Relaxed crystal structures

ZrRuAs (P-62m), relaxed in PBEsol:
{"group": "P-62m", "cell": {"a": 6.55, "c": 3.892}, "sites": [["Zr", "3f", 0.4178, 0, 0], ["As", "1a", 0, 0, 0], ["As", "2d", "1/3", "2/3", 0.5], ["Ru", "3g", 0.7566, 0, 0.5]]}

ZrRuGe (P-62m), relaxed in r2SCAN:
{"group": "P-62m", "cell": {"a": 6.759, "c": 3.762}, "sites": [["Zr", "3f", 0.4142, 0, 0], ["Ge", "1a", 0, 0, 0], ["Ge", "2d", "1/3", "2/3", 0.5], ["Ru", "3g", 0.7555, 0, 0.5]]}

Zr3Ru3SbAs2 (P-62m), relaxed in r2SCAN:
{"group": "P-62m", "cell": {"a": 6.619, "c": 4.093}, "sites": [["Zr", "3f", 0.4423, 0, 0], ["Sb", "1a", 0, 0, 0], ["As", "2d", "1/3", "2/3", 0.5], ["Ru", "3g", 0.7451, 0, 0.5]]}

Zr3Ru3Sb2As (P-62m), relaxed in r2SCAN:
{"group": "P-62m", "cell": {"a": 6.812, "c": 4.053}, "sites": [["Zr", "3f", 0.4027, 0, 0], ["As", "1a", 0, 0, 0], ["Sb", "2d", "1/3", "2/3", 0.5], ["Ru", "3g", 0.7658, 0, 0.5]]}

ZrRuSb (P-62m), relaxed in r2SCAN:
{"group": "P-62m", "cell": {"a": 6.836, "c": 4.202}, "sites": [["Zr", "3f", 0.4294, 0, 0], ["Sb", "1a", 0, 0, 0], ["Sb", "2d", "1/3", "2/3", 0.5], ["Ru", "3g", 0.7573, 0, 0.5]]}

ZrRhGe (P-62m), relaxed in r2SCAN:
{"group": "P-62m", "cell": {"a": 6.603, "c": 3.965}, "sites": [["Zr", "3f", 0.4252, 0, 0], ["Ge", "1a", 0, 0, 0], ["Ge", "2d", "1/3", "2/3", 0.5], ["Rh", "3g", 0.7543, 0, 0.5]]}

Zr3Ru3GeAs2 (P-62m), relaxed in r2SCAN:
{"group": "P-62m", "cell": {"a": 6.611, "c": 3.907}, "sites": [["Zr", "3f", 0.4216, 0, 0], ["Ge", "1a", 0, 0, 0], ["As", "2d", "1/3", "2/3", 0.5], ["Ru", "3g", 0.7562, 0, 0.5]]}

Zr3Ru3As2Te (P-62m), relaxed in r2SCAN:
{"group": "P-62m", "cell": {"a": 6.629, "c": 4.076}, "sites": [["Zr", "3f", 0.4328, 0, 0], ["Te", "1a", 0, 0, 0], ["As", "2d", "1/3", "2/3", 0.5], ["Ru", "3g", 0.7452, 0, 0.5]]}

ZrTcAs (P-62m), relaxed in r2SCAN:
{"group": "P-62m", "cell": {"a": 6.873, "c": 3.662}, "sites": [["Zr", "3f", 0.4077, 0, 0], ["As", "1a", 0, 0, 0], ["As", "2d", "1/3", "2/3", 0.5], ["Tc", "3g", 0.7543, 0, 0.5]]}
